Relaxed point defects in AgInSnS4 (Imma)

Each is one defect in a periodic cell, named by the atoms that it adds and removes. Nearby atoms may have rearranged, and its site needn't be the most stable one. Unless it was free, the lattice is the bulk crystal's, which may come from another functional.

One S vacancy (Ag8In8S31Sn8, charge +2), loosely relaxed in r2SCAN+rVV10:
55
Lattice="-7.6168 -7.6166 0 7.6168 -7.6166 0 0 0 10.7799" pbc="T T T"
In 0.004 -3.816 0.012
S -1.761 -5.731 0.144
S 1.774 -5.732 0.137
In 0.003 -0.031 0.08
S -1.746 -13.31 0.155
S 1.749 -13.309 0.154
In -0.003 -11.434 0.28
Ag 3.747 -9.561 1.206
Ag -3.783 -9.548 1.211
S 0.005 -7.493 2.622
S 0.006 -3.952 2.649
S 0.002 -15.096 2.68
S -3.793 -7.504 2.695
S 3.794 -7.505 2.696
Sn -5.689 -5.727 2.709
Sn -1.896 -5.715 2.69
Sn 1.903 -5.715 2.692
Sn 5.691 -5.725 2.708
S -3.812 -3.943 2.741
S 3.813 -3.941 2.739
S 0.005 -11.54 2.78
Ag 0.022 -1.928 4.125
Ag 0.022 -9.407 4.192
S -5.553 -5.694 5.242
S -2.032 -5.731 5.24
S 2.031 -5.73 5.246
S 5.549 -5.694 5.235
In -3.817 -7.615 5.323
In 3.818 -7.617 5.325
In -3.756 -3.795 5.383
In 3.761 -3.794 5.385
S -5.589 -9.506 5.54
S 5.596 -9.507 5.539
S -2.022 -9.535 5.593
S 2.028 -9.536 5.589
Ag -0.013 -14.041 6.202
Ag -0.022 -5.755 6.648
S -3.794 -11.236 8.045
S 3.803 -11.242 8.043
S -3.924 -7.617 8.044
S 3.929 -7.624 8.049
Sn -2.134 -9.279 8.083
Sn 2.138 -9.284 8.079
S 0 -7.82 8.102
S 0.003 -3.722 8.129
Sn -1.849 -1.93 8.09
Sn 1.851 -1.925 8.087
S -0.001 -0.148 8.185
Ag -3.791 -5.576 9.602
Ag 3.834 -5.575 9.593
S -1.744 -9.597 10.544
S 1.741 -9.607 10.537
S -1.781 -1.911 10.638
S 1.785 -1.912 10.632
In 0.005 -7.621 10.771

One S vacancy (Ag8In8S31Sn8, charge -2), loosely relaxed in r2SCAN+rVV10:
55
Lattice="-7.6168 -7.6166 0 7.6168 -7.6166 0 0 0 10.7799" pbc="T T T"
In 0.001 -15.168 0.015
In 0.005 -3.76 0.007
S -1.756 -13.234 0.142
S 1.745 -13.227 0.146
S -1.787 -5.659 0.139
S 1.797 -5.657 0.146
In -0.018 -11.256 0.349
Ag -3.819 -9.521 1.336
Ag 3.791 -9.53 1.292
S 0.003 -15.083 2.648
S 0.002 -7.425 2.582
S 0.006 -3.905 2.637
S -3.83 -7.456 2.736
S 3.828 -7.467 2.732
Sn -5.677 -5.716 2.717
Sn -1.895 -5.697 2.673
Sn 1.902 -5.7 2.674
Sn 5.677 -5.727 2.717
S -3.785 -3.941 2.743
S 0 -11.61 2.842
S 3.793 -3.946 2.752
Ag 0.012 -9.38 4.047
Ag 0.031 -1.893 4.107
S -1.992 -5.683 5.209
S 1.999 -5.686 5.21
S -2.096 -9.504 5.309
S 2.113 -9.521 5.301
S -5.521 -5.689 5.28
S 5.521 -5.694 5.276
In -3.751 -7.602 5.436
In 3.755 -7.609 5.433
In -3.721 -3.74 5.397
In 3.741 -3.743 5.407
S -5.611 -9.448 5.549
S 5.633 -9.441 5.54
Ag -0.005 -13.862 6.304
Ag -0.007 -5.581 6.684
Sn -1.67 -9.756 8.006
Sn 1.667 -9.779 7.996
S -3.607 -3.812 7.982
S 3.621 -3.806 7.997
Sn -5.658 -9.54 8.115
Sn 5.666 -9.539 8.106
S -3.688 -7.895 8.061
S 3.69 -7.903 8.053
S 0.009 -7.594 8.137
S 0.005 -3.604 8.16
S 0.004 -0.127 8.185
Ag -3.808 -5.843 9.497
Ag 3.837 -5.847 9.477
In -0.003 -7.577 10.68
S -1.776 -1.85 10.669
S 1.78 -1.847 10.677
S -1.768 -9.493 10.765
S 1.726 -9.494 10.762

One S vacancy (Ag8In8S31Sn8, charge +1, atomic moments summing to 0.7 μB), loosely relaxed in r2SCAN+rVV10:
55
Lattice="-7.6168 -7.6166 0 7.6168 -7.6166 0 0 0 10.7799" pbc="T T T"
In -0.001 -3.807 0.013
S 1.737 -13.277 0.144
In -7.602 -7.628 0.068
S -1.79 -5.707 0.142
S 1.759 -5.73 0.145
S -1.754 -13.305 0.157
In -0.036 -11.391 0.29
Ag 3.751 -9.571 1.203
Ag -3.804 -9.529 1.281
S 0.002 -7.477 2.623
S -0.001 -3.945 2.647
S 0.004 -15.094 2.674
S -3.814 -7.472 2.711
S 3.793 -7.52 2.692
Sn -5.688 -5.719 2.711
Sn -1.903 -5.705 2.692
Sn 1.896 -5.723 2.683
Sn 5.683 -5.739 2.705
S 3.795 -3.964 2.725
S 0.016 -11.564 2.791
S -3.815 -3.931 2.755
Ag 0 -1.917 4.115
Ag 0.023 -9.412 4.155
S -2.023 -5.712 5.245
S 2.029 -5.732 5.224
S 5.543 -5.701 5.228
In 3.814 -7.619 5.318
S -5.549 -5.697 5.259
S -2.091 -9.526 5.42
In -3.805 -7.616 5.366
In -3.767 -3.794 5.405
In 3.737 -3.777 5.365
S -5.619 -9.487 5.54
S 5.59 -9.508 5.541
S 2.021 -9.529 5.59
Ag -0.021 -14.016 6.219
Ag 0.002 -5.697 6.649
Sn -1.938 -9.537 8.043
S 3.962 -7.625 8.042
S 3.705 -3.704 8.005
S 3.786 -11.229 8.054
Sn 2.119 -9.232 8.087
S -3.766 -7.762 8.059
S 0.089 -7.715 8.123
S -0.006 -3.691 8.138
Sn -1.848 -1.927 8.096
Sn 1.898 -1.919 8.094
S 0.019 -0.147 8.186
Ag -3.814 -5.65 9.535
Ag 3.811 -5.606 9.598
S 1.741 -9.589 10.542
S -1.775 -1.895 10.646
S 1.784 -1.905 10.647
S -1.746 -9.557 10.69
In -0.025 -7.612 10.762

One S vacancy (Ag8In8S31Sn8, charge -1, atomic moments summing to 0.7 μB), loosely relaxed in r2SCAN+rVV10:
55
Lattice="-7.6168 -7.6166 0 7.6168 -7.6166 0 0 0 10.7799" pbc="T T T"
In 0.017 -15.191 0.024
In -0.004 -3.773 0.016
S -1.757 -13.264 0.15
S 1.745 -13.238 0.136
S -1.816 -5.655 0.147
S 1.765 -5.689 0.148
In -0.037 -11.298 0.324
Ag -3.808 -9.522 1.329
Ag 3.774 -9.55 1.252
S 0 -15.089 2.648
S -0.009 -7.436 2.604
S -0.002 -3.913 2.647
S -3.826 -7.45 2.728
S 3.808 -7.494 2.714
Sn -5.682 -5.718 2.712
Sn -1.909 -5.687 2.687
Sn 1.891 -5.707 2.674
Sn 5.676 -5.734 2.711
S 3.785 -3.964 2.733
S 0.01 -11.599 2.82
S -3.808 -3.926 2.763
Ag 0.02 -9.394 4.083
Ag 0.013 -1.886 4.118
S -2.01 -5.69 5.232
S 2.011 -5.709 5.208
S -2.113 -9.524 5.3
S -5.533 -5.708 5.279
S 5.53 -5.701 5.252
S 2.067 -9.516 5.424
In -3.765 -7.623 5.429
In 3.786 -7.615 5.375
In -3.76 -3.776 5.426
In 3.731 -3.755 5.384
S 5.606 -9.482 5.539
S -5.624 -9.465 5.553
Ag -0.018 -13.917 6.282
Ag 0.002 -5.589 6.653
S 3.896 -11.334 8.031
Sn -1.648 -9.812 7.976
S 3.801 -7.781 8.045
S 3.654 -3.79 7.986
Sn -5.642 -9.542 8.118
Sn 1.853 -9.465 8.054
S -3.641 -7.914 8.058
S 0.041 -7.587 8.139
Sn -1.903 -1.918 8.102
S -0.002 -3.628 8.16
S 0.027 -0.14 8.185
Ag -3.811 -5.826 9.456
Ag 3.813 -5.75 9.539
S -1.763 -9.513 10.744
S 1.724 -9.513 10.69
In -0.057 -7.577 10.716
S -1.776 -1.857 10.661
S 1.786 -1.874 10.677

One Ag vacancy (Ag7In8S32Sn8, charge -1), relaxed in r2SCAN+rVV10:
55
Lattice="-7.6168 -7.6166 0 7.6168 -7.6166 0 0 0 10.7799" pbc="T T T"
In 0.001 -7.62 0.008
In 0.001 -3.806 0.01
S -1.781 -13.33 0.174
S 1.781 -13.33 0.158
S -1.774 -5.713 0.16
S 1.783 -5.713 0.157
Ag -3.831 -9.52 1.259
Ag 3.786 -9.521 1.259
S 0.002 -15.118 2.608
S 0.002 -11.54 2.61
Sn 1.887 -13.328 2.736
S -3.815 -7.482 2.74
S 0.004 -7.483 2.663
S 3.816 -7.48 2.747
Sn -1.909 -5.712 2.71
Sn 1.915 -5.713 2.713
S -3.814 -3.943 2.741
S 0.004 -3.943 2.664
S 3.816 -3.945 2.747
Sn -1.88 -13.329 2.756
Ag 0.024 -1.878 4.148
Ag 0.024 -9.543 4.151
S -1.9 -13.33 5.291
S -5.706 -5.712 5.268
S -2.059 -5.713 5.25
S 2.058 -5.714 5.26
In -3.719 -11.47 5.407
In 3.725 -11.464 5.399
In -3.893 -7.579 5.4
In 3.899 -7.575 5.407
S -5.563 -9.57 5.531
S 5.569 -9.569 5.525
S -2.049 -9.474 5.525
S 2.054 -9.474 5.532
Ag -0.023 -5.713 6.625
S 3.811 -11.286 8.045
S -3.807 -7.758 8.046
S 3.804 -7.76 8.049
S -3.814 -11.281 8.05
S -0.011 -11.314 8.062
Sn -1.88 -9.54 8.074
Sn 1.872 -9.545 8.071
S -0.002 -7.734 8.134
S -0.004 -3.692 8.135
Sn -1.88 -1.885 8.074
Sn 1.87 -1.881 8.071
S -0.013 -0.111 8.059
Ag -3.788 -5.713 9.524
Ag 3.838 -5.712 9.522
S -1.781 -9.516 10.634
S 1.772 -9.519 10.627
S -1.781 -1.911 10.634
S 1.773 -1.907 10.627
In -0.006 -15.222 10.706
In -0.005 -11.437 10.709

One Sn vacancy (Ag8In8S32Sn7, charge -4), relaxed in r2SCAN+rVV10:
55
Lattice="-7.6168 -7.6166 0 7.6168 -7.6166 0 0 0 10.7799" pbc="T T T"
In -0.011 -7.624 0.022
In -0.013 -3.806 0.022
S -1.767 -13.33 0.148
S 1.798 -13.331 0.09
In 0.125 -11.496 0.123
In -7.492 -7.55 0.123
S -1.787 -5.715 0.086
S 1.775 -5.715 0.122
Ag -3.738 -9.555 1.291
Ag 3.877 -9.481 1.286
S 0.006 -7.441 2.637
S 0.008 -3.985 2.637
Sn -1.734 -13.329 2.72
S -0.088 -11.486 2.654
S -3.724 -7.554 2.734
S 7.525 -7.558 2.654
Sn -2.077 -5.712 2.67
Sn 1.904 -5.712 2.697
S -3.72 -3.868 2.731
S 3.8 -7.442 2.752
S 3.801 -3.984 2.751
Ag -0.075 -9.486 4.1
Ag -0.071 -1.941 4.1
S -2.048 -5.714 5.242
In 3.678 -11.495 5.26
In -3.939 -7.548 5.266
S -5.612 -5.713 5.296
S 2.032 -5.714 5.271
S 5.592 -5.714 5.304
In -3.799 -11.421 5.367
In 3.818 -7.623 5.368
S -5.638 -9.564 5.532
S 1.978 -9.48 5.531
S 5.535 -9.557 5.553
S -2.082 -9.486 5.556
Ag -0.043 -5.713 6.636
Ag 0.043 -13.328 6.74
S -3.816 -11.304 8.032
S 3.812 -11.263 8.013
S -3.804 -7.782 8.018
S 3.799 -7.737 8.032
Sn -5.715 -9.511 8.083
Sn -1.904 -9.52 8.085
Sn 1.903 -9.53 8.082
Sn 5.71 -9.521 8.082
S 0.007 -7.737 8.137
S 0.004 -3.689 8.137
S -0.006 -11.261 8.153
S -0.008 -0.166 8.152
Ag -3.852 -5.708 9.433
Ag 3.847 -5.712 9.531
S -1.731 -9.557 10.614
S 1.826 -9.481 10.634
S -1.73 -1.872 10.611
S 1.827 -1.949 10.634

One Sn vacancy (Ag8In8S32Sn7, charge -3, atomic moments summing to 0.7 μB), relaxed in r2SCAN+rVV10:
55
Lattice="-7.6168 -7.6166 0 7.6168 -7.6166 0 0 0 10.7799" pbc="T T T"
In -0.005 -7.622 0.021
In -0.006 -3.807 0.02
S -1.75 -13.33 0.143
S 1.81 -13.332 0.12
In 0.108 -11.473 0.12
In -7.511 -7.573 0.117
S -1.78 -5.714 0.091
S 1.78 -5.714 0.124
Ag -3.74 -9.544 1.294
Ag 3.875 -9.494 1.294
S -0.002 -7.443 2.637
S 0 -3.982 2.637
S -0.066 -15.163 2.654
Sn -1.74 -13.329 2.717
S -0.064 -11.498 2.656
S -3.748 -7.544 2.733
Sn -2.071 -5.712 2.674
Sn 1.903 -5.712 2.697
S -3.745 -3.881 2.731
S 3.808 -7.443 2.751
S 3.808 -3.981 2.751
Ag -0.072 -9.496 4.093
Ag -0.07 -1.929 4.095
S -2.064 -5.712 5.248
In 3.695 -11.472 5.265
In -3.92 -7.57 5.271
S -5.624 -5.714 5.266
S 2.027 -5.713 5.268
S 5.585 -5.714 5.3
In -3.805 -11.422 5.369
In 3.811 -7.621 5.368
S -5.636 -9.557 5.535
S 1.979 -9.486 5.534
S -2.072 -9.493 5.56
S 5.544 -9.549 5.559
Ag -0.05 -5.714 6.629
Ag 0.044 -13.329 6.724
S -3.811 -11.303 8.034
S 3.797 -11.272 8.018
S -3.82 -7.772 8.022
S 3.806 -7.739 8.032
S 0.01 -11.271 8.149
Sn -1.905 -9.521 8.084
Sn 1.903 -9.515 8.083
S 0.001 -7.738 8.135
S -0.001 -3.689 8.135
Sn -1.905 -1.906 8.083
Sn 1.901 -1.912 8.083
S 0.008 -0.155 8.148
Ag -3.855 -5.71 9.447
Ag 3.854 -5.713 9.537
S -1.74 -9.549 10.608
S 1.826 -9.487 10.632
S -1.741 -1.879 10.608
S 1.826 -1.942 10.632

One In vacancy (Ag8In7S32Sn8, charge -3), relaxed in r2SCAN+rVV10:
55
Lattice="-7.6168 -7.6166 0 7.6168 -7.6166 0 0 0 10.7799" pbc="T T T"
In 0 -3.652 0.047
S -1.769 -13.376 0.132
S 1.776 -13.369 0.12
S -1.734 -5.689 0.154
S 1.739 -5.688 0.153
Ag -3.823 -9.651 1.168
Ag 3.786 -9.655 1.167
S 0 -11.576 2.629
Sn -5.766 -5.808 2.582
Sn 5.761 -5.809 2.588
S -0.002 -15.123 2.666
S -3.777 -7.531 2.721
S -0.001 -7.485 2.654
S 3.765 -7.528 2.728
Sn -1.916 -5.709 2.685
Sn 1.911 -5.708 2.691
S 0.002 -3.934 2.713
S -3.813 -3.969 2.756
S 3.808 -3.969 2.757
Ag 0.027 -9.559 4.107
Ag 0.017 -1.799 4.227
S -5.569 -5.706 5.193
S -2.03 -5.727 5.241
S 5.565 -5.705 5.191
S 2.023 -5.723 5.252
In -3.829 -7.618 5.386
In 3.827 -7.615 5.391
In -3.809 -3.808 5.386
In 3.808 -3.808 5.387
S -2.023 -9.508 5.525
S 2.03 -9.507 5.534
S -5.565 -9.528 5.586
S 5.567 -9.527 5.582
Ag -0.019 -13.431 6.555
Ag -0.028 -5.674 6.669
S -3.809 -11.264 8.018
S 3.815 -11.262 8.02
S -0.002 -11.3 8.064
Sn -1.911 -9.524 8.085
Sn 1.917 -9.525 8.089
S -3.764 -7.704 8.051
S 0 -7.747 8.121
S 3.776 -7.703 8.056
S -0.001 -3.658 8.148
S 0.003 -0.108 8.112
Sn -5.761 -9.423 8.19
Sn 5.768 -9.423 8.192
Ag -3.787 -5.566 9.613
Ag 3.827 -5.578 9.608
S -1.737 -9.545 10.624
S 1.735 -9.544 10.62
S 1.77 -1.859 10.647
In -0.002 -11.582 10.729
S -1.778 -1.865 10.655
In 0.002 -7.616 10.776

One In vacancy (Ag8In7S32Sn8, charge -2, atomic moments summing to 0.7 μB), relaxed in r2SCAN+rVV10:
55
Lattice="-7.6168 -7.6166 0 7.6168 -7.6166 0 0 0 10.7799" pbc="T T T"
S -1.768 -13.383 0.123
S 1.757 -13.4 0.109
S 1.748 -5.697 0.15
In 0.02 -3.674 0.057
S -1.748 -5.673 0.156
Ag -3.834 -9.629 1.192
Ag 3.805 -9.632 1.18
S 0.004 -15.127 2.642
S 0.008 -11.583 2.613
Sn -5.762 -5.81 2.608
Sn 5.758 -5.807 2.596
S -3.776 -7.521 2.723
S 0 -7.486 2.651
S 3.766 -7.525 2.732
Sn -1.906 -5.711 2.696
Sn 1.911 -5.71 2.694
S -3.811 -3.966 2.737
S 3.815 -3.972 2.746
S 0.003 -3.934 2.713
Ag 0.025 -9.569 4.1
Ag 0.019 -1.783 4.215
S -5.568 -5.704 5.207
S -2.029 -5.717 5.245
S 5.567 -5.711 5.196
S 2.021 -5.717 5.253
In 3.808 -11.424 5.386
In -3.819 -7.618 5.386
In 3.818 -7.614 5.393
In 3.808 -3.807 5.387
S -2.022 -9.515 5.524
S 2.028 -9.514 5.53
S -5.567 -9.521 5.581
S 5.567 -9.529 5.568
Ag -0.018 -13.448 6.563
Ag -0.027 -5.662 6.676
S -3.817 -11.26 8.03
S 3.812 -11.267 8.038
S -3.766 -7.707 8.046
S -0.002 -11.3 8.063
Sn -1.912 -9.524 8.083
Sn 1.907 -9.523 8.08
S 0.001 -7.748 8.124
S 3.775 -7.711 8.055
S -0.005 -0.105 8.135
Sn -5.757 -9.425 8.181
Sn 5.761 -9.423 8.167
S -0.008 -3.648 8.163
Ag -3.803 -5.593 9.599
Ag 3.835 -5.599 9.585
S 1.749 -9.562 10.619
S -1.748 -9.536 10.626
In -0.021 -11.559 10.72
S 1.768 -1.852 10.654
S -1.756 -1.832 10.666
In 0.001 -7.617 10.777

One interstitial S atom (Ag8In8S33Sn8, charge -2), loosely relaxed in r2SCAN+rVV10:
57
Lattice="-7.6168 -7.6166 0 7.6168 -7.6166 0 0 0 10.7799" pbc="T T T"
In 0.001 -11.418 0.018
S -1.787 -13.328 0.085
S 1.793 -5.717 0.147
S 1.779 -13.333 0.22
S -1.705 -5.716 0.164
Ag -3.804 -9.547 1.281
Ag 3.837 -9.519 1.282
S -0.093 -11.524 2.627
S 0.032 -7.475 2.646
S 7.515 -7.54 2.605
Sn 5.709 -5.723 2.631
S 0.031 -3.953 2.647
Sn 1.883 -13.345 2.736
S -3.716 -7.522 2.738
S 3.785 -7.486 2.709
Sn -1.898 -5.709 2.702
Sn 1.908 -5.717 2.687
S 3.787 -3.961 2.71
S -3.729 -3.914 2.752
Ag 0.009 -9.497 4.082
Ag 0.002 -1.92 4.097
S 2.033 -5.73 5.224
S 5.531 -5.739 5.176
In -3.76 -7.653 5.349
S -5.61 -5.749 5.273
S -1.999 -5.722 5.253
In 3.792 -7.661 5.358
In -3.796 -3.83 5.373
In 3.797 -3.805 5.366
S -2.032 -9.557 5.463
S 2.01 -9.557 5.526
S -5.591 -9.521 5.5
S 5.568 -9.532 5.46
Ag -0.245 -13.206 6.654
Ag 0.026 -5.718 6.656
S -5.59 -5.899 7.888
S -3.855 -11.342 8.001
S 3.907 -11.224 8.04
S -3.749 -7.749 8.039
S 3.78 -7.713 7.997
S -0.057 -11.205 8.146
Sn -1.918 -9.499 8.096
Sn 1.927 -9.491 8.08
S 0.054 -3.714 8.139
Sn -1.887 -1.904 8.069
Sn 1.921 -1.928 8.063
S -0.075 -0.185 8.087
S 0.084 -7.707 8.152
Ag 3.787 -5.724 9.487
Ag -3.72 -5.594 9.689
S 1.824 -9.544 10.633
S 1.807 -1.885 10.629
S -1.737 -9.514 10.72
S -1.749 -1.919 10.674
In 0.039 -7.647 10.779
In 0.037 -3.788 10.776
In -0.007 -0.007 10.757

One interstitial S atom (Ag8In8S33Sn8, charge -1, atomic moments summing to 0.8 μB), loosely relaxed in r2SCAN+rVV10:
57
Lattice="-7.6168 -7.6166 0 7.6168 -7.6166 0 0 0 10.7799" pbc="T T T"
In 0.009 -11.422 0.006
In 0.032 -7.637 -0.001
S -1.77 -13.327 0.117
S 1.79 -5.713 0.147
S 1.815 -13.331 0.214
S -1.721 -5.715 0.163
Ag -3.812 -9.543 1.257
Ag 3.816 -9.51 1.275
S -0.053 -15.126 2.623
S -0.047 -11.53 2.631
S 0.024 -7.477 2.647
S 0.018 -3.95 2.648
Sn -1.896 -13.328 2.667
S -3.746 -7.51 2.736
S 3.797 -7.473 2.721
Sn -5.713 -5.714 2.688
Sn -1.897 -5.713 2.706
Sn 1.906 -5.711 2.69
S 3.8 -3.952 2.725
S -3.75 -3.922 2.742
Ag 0.013 -9.5 4.107
Ag 0.008 -1.917 4.103
S -5.606 -5.729 5.159
S 2.032 -5.717 5.229
S 5.549 -5.717 5.211
S -2.028 -5.719 5.256
In -3.791 -7.642 5.356
In 3.794 -7.64 5.37
In -3.801 -3.813 5.374
In 3.797 -3.797 5.376
S -5.597 -9.516 5.51
S -2.039 -9.539 5.486
S 2.016 -9.543 5.531
S 5.564 -9.521 5.466
Ag -0.108 -13.259 6.579
Ag 0.003 -5.729 6.639
S -3.843 -11.322 8.017
S 3.899 -11.231 8.038
S -3.748 -7.787 8.034
S 3.774 -7.72 8.009
S -5.668 -5.912 8.046
S -0.066 -11.232 8.123
Sn -1.908 -9.518 8.09
Sn 1.915 -9.498 8.077
S 0.047 -7.728 8.144
S 0.035 -3.712 8.136
Sn -1.9 -1.899 8.067
Sn 1.897 -1.939 8.069
S -0.08 -0.178 8.102
Ag 3.818 -5.721 9.515
Ag -3.672 -5.688 9.577
S 1.809 -9.541 10.626
S 1.796 -1.888 10.627
S -1.745 -9.516 10.685
S -1.755 -1.912 10.669
In 0.024 -3.789 10.778
In -0.004 -0.007 10.775

One interstitial Ag atom (Ag9In8S32Sn8, charge +1), loosely relaxed in r2SCAN+rVV10:
57
Lattice="-7.6168 -7.6166 0 7.6168 -7.6166 0 0 0 10.7799" pbc="T T T"
In -0.032 -15.192 0.03
In -0.03 -11.403 0.03
In -0.033 -7.591 0.056
In -0.033 -3.771 0.06
S -1.811 -13.296 0.183
S 1.753 -13.298 0.178
S -1.806 -5.681 0.17
S 1.743 -5.682 0.166
Ag -3.862 -9.484 1.294
Ag 3.752 -9.482 1.295
S -0.031 -15.048 2.678
Sn 1.88 -13.296 2.719
S -0.03 -11.544 2.677
S -0.034 -7.441 2.688
Sn -1.972 -5.674 2.698
Sn 1.906 -5.681 2.697
Sn 5.673 -5.678 2.719
S -0.029 -3.914 2.691
S -3.847 -7.456 2.78
S 3.782 -7.458 2.781
S -3.851 -3.899 2.778
S 3.779 -3.901 2.776
Ag -0.009 -9.533 4.121
Ag -0.008 -1.815 4.124
S -2.066 -5.68 5.248
S -5.62 -5.679 5.28
S 1.999 -5.68 5.254
S 5.553 -5.681 5.277
In -3.796 -11.378 5.423
In 3.732 -11.377 5.425
In -3.883 -7.596 5.43
In 3.822 -7.599 5.426
S -5.622 -9.512 5.577
S -2.053 -9.463 5.57
S 1.994 -9.464 5.572
S 5.564 -9.514 5.572
Ag -0.044 -7.166 5.743
Ag -0.038 -4.18 5.747
Ag -0.052 -13.298 6.684
S -3.833 -11.251 8.068
S 3.773 -11.256 8.067
Sn -5.756 -9.476 8.15
Sn -1.924 -9.498 8.15
Sn 1.867 -9.498 8.147
S -3.841 -7.725 8.071
S 3.784 -7.721 8.069
S -0.029 -11.273 8.165
Sn 5.684 -9.479 8.153
S -0.03 -7.725 8.166
S -0.037 -3.634 8.168
S -0.036 -0.088 8.167
Ag -3.825 -5.679 9.544
Ag 3.807 -5.677 9.546
S -1.805 -9.489 10.688
S 1.738 -9.487 10.681
S -1.806 -1.875 10.691
S 1.737 -1.874 10.684

One interstitial Sn atom (Ag8In8S32Sn9, charge +4), loosely relaxed in r2SCAN+rVV10:
57
Lattice="-7.6168 -7.6166 0 7.6168 -7.6166 0 0 0 10.7799" pbc="T T T"
In -0.023 -7.622 0.024
S -1.793 -13.343 0.119
S 1.783 -13.337 0.115
S 1.74 -5.683 0.142
S -1.774 -5.667 0.15
Ag -3.849 -9.514 1.302
Ag 3.785 -9.533 1.272
S -0.006 -15.111 2.645
Sn 1.885 -13.337 2.643
S -0.013 -11.587 2.627
Sn 5.711 -5.731 2.642
S -0.019 -7.439 2.69
Sn -1.935 -5.682 2.665
Sn 1.909 -5.698 2.657
S -3.782 -7.477 2.793
S 3.759 -7.486 2.786
S 3.796 -3.951 2.772
S -3.825 -3.939 2.783
S -0.009 -3.858 2.803
Ag 0.016 -9.62 4.052
Ag 0.006 -0.295 5.093
S 5.563 -5.761 5.25
S -5.597 -5.765 5.254
S -1.896 -5.586 5.285
S 1.873 -5.596 5.283
In -3.711 -11.43 5.388
In 3.686 -11.431 5.404
In -3.826 -7.622 5.382
In 3.798 -7.62 5.384
Sn -0.009 -3.816 5.394
S -2.048 -9.473 5.512
S 2.034 -9.476 5.519
S -1.886 -2.028 5.506
S 1.875 -2.029 5.503
Ag -0.037 -7.345 5.645
Ag -0.045 -13.25 6.726
S -3.811 -11.285 8.006
S 3.802 -11.279 8.013
S -3.853 -7.749 7.98
S 3.838 -7.743 7.984
S -0.009 -3.754 7.978
S -0.006 -11.257 8.135
Sn -1.903 -9.501 8.119
Sn 1.89 -9.494 8.128
Sn 5.688 -9.529 8.127
S -0.011 -7.731 8.111
Sn 1.916 -1.922 8.122
S -0.003 -0.171 8.093
Ag -3.777 -5.719 9.482
Ag 3.804 -5.707 9.502
S -1.804 -9.498 10.649
S 1.769 -9.496 10.65
S -1.763 -1.922 10.644
S 1.759 -1.937 10.637
In 0.002 -15.213 10.743
In -0.013 -11.419 10.77
In -0.009 -3.8 10.778

One interstitial Sn atom (Ag8In8S32Sn9, charge +2), loosely relaxed in r2SCAN+rVV10:
57
Lattice="-7.6168 -7.6166 0 7.6168 -7.6166 0 0 0 10.7799" pbc="T T T"
In -0.021 -7.615 0.006
In -0.009 -3.79 0.014
S -1.785 -13.323 0.129
S 1.776 -13.319 0.126
S -1.785 -5.698 0.133
S 1.759 -5.706 0.111
Ag -3.825 -9.521 1.276
Ag 3.757 -9.516 1.266
S -0.001 -15.083 2.649
S -0.008 -11.559 2.633
Sn -1.93 -5.703 2.648
Sn 1.919 -5.714 2.627
Sn -1.901 -13.331 2.659
Sn 1.893 -13.321 2.659
S -3.809 -7.472 2.746
S -0.012 -7.47 2.655
S 3.795 -7.484 2.745
S 0.016 -3.9 2.651
S -3.816 -3.933 2.77
S 3.805 -3.944 2.75
Ag 0.015 -9.575 4.073
Ag -0.002 -0.418 5.056
S -5.606 -5.728 5.248
S 1.992 -5.723 5.233
S 5.581 -5.723 5.24
S -2.016 -5.714 5.256
In -3.735 -11.426 5.378
In 3.713 -11.431 5.408
In -3.827 -7.622 5.381
In 3.804 -7.621 5.385
Sn -0.01 -3.828 5.409
S -5.627 -9.528 5.53
S -2.035 -9.507 5.516
S 2.02 -9.512 5.526
S 5.607 -9.521 5.555
Ag -0.022 -7.236 5.68
Ag -0.035 -13.294 6.691
S -3.819 -11.294 8.012
S 3.792 -11.287 8.035
S -3.829 -7.756 8.021
S 3.802 -7.744 8.028
S -0.013 -11.287 8.133
Sn -5.706 -9.525 8.138
Sn -1.911 -9.52 8.102
Sn 1.884 -9.513 8.107
S -0.017 -7.756 8.113
S -0.037 -3.712 8.147
S -0.009 -0.141 8.124
Sn 5.675 -9.515 8.161
Ag -3.798 -5.73 9.502
Ag 3.825 -5.716 9.508
S -1.795 -9.511 10.636
S 1.758 -9.509 10.636
S -1.783 -1.887 10.676
S 1.77 -1.894 10.652
In -0.001 -15.207 10.758
In -0.013 -11.417 10.773

One interstitial Sn atom (Ag8In8S32Sn9, charge +3, atomic moments summing to 0.7 μB), loosely relaxed in r2SCAN+rVV10:
57
Lattice="-7.6168 -7.6166 0 7.6168 -7.6166 0 0 0 10.7799" pbc="T T T"
In -0.022 -7.623 0.017
In -0.011 -3.801 0.006
S -1.788 -13.336 0.121
S 1.779 -13.332 0.121
S -1.781 -5.687 0.14
S 1.748 -5.698 0.125
Ag -3.846 -9.52 1.288
Ag 3.778 -9.531 1.27
S -0.01 -11.58 2.63
Sn 1.913 -5.706 2.641
Sn 5.716 -5.729 2.648
S -0.002 -15.108 2.653
Sn 1.889 -13.336 2.651
S -0.014 -7.459 2.673
Sn -1.932 -5.697 2.656
S 0.001 -3.881 2.723
S -3.796 -7.479 2.772
S 3.777 -7.486 2.765
S 3.803 -3.952 2.758
S -3.823 -3.941 2.774
Ag 0.018 -9.61 4.059
Ag 0.004 -0.324 5.103
S 5.574 -5.744 5.243
S -5.604 -5.749 5.252
S -1.962 -5.651 5.267
S 1.938 -5.66 5.255
In -3.718 -11.426 5.381
In 3.697 -11.43 5.403
In -3.824 -7.62 5.385
In 3.8 -7.619 5.384
Sn -0.011 -3.815 5.397
S -2.038 -9.486 5.517
S 2.024 -9.49 5.528
S -1.956 -1.961 5.526
S 1.939 -1.966 5.515
Ag -0.028 -7.306 5.651
Ag -0.041 -13.251 6.715
S -3.813 -11.284 8.007
S 3.795 -11.279 8.022
S -3.84 -7.75 8.001
S 3.82 -7.742 8.006
S -0.009 -11.266 8.14
Sn -1.905 -9.504 8.115
Sn 1.886 -9.498 8.124
Sn 5.682 -9.52 8.138
S -0.013 -7.735 8.111
S -0.021 -3.728 8.063
Sn 1.913 -1.913 8.126
S -0.007 -0.153 8.104
Ag -3.789 -5.717 9.491
Ag 3.811 -5.707 9.504
S -1.801 -9.506 10.647
S 1.765 -9.504 10.65
S 1.76 -1.921 10.641
S -1.771 -1.908 10.655
In 0.001 -15.214 10.751
In -0.013 -11.42 10.775
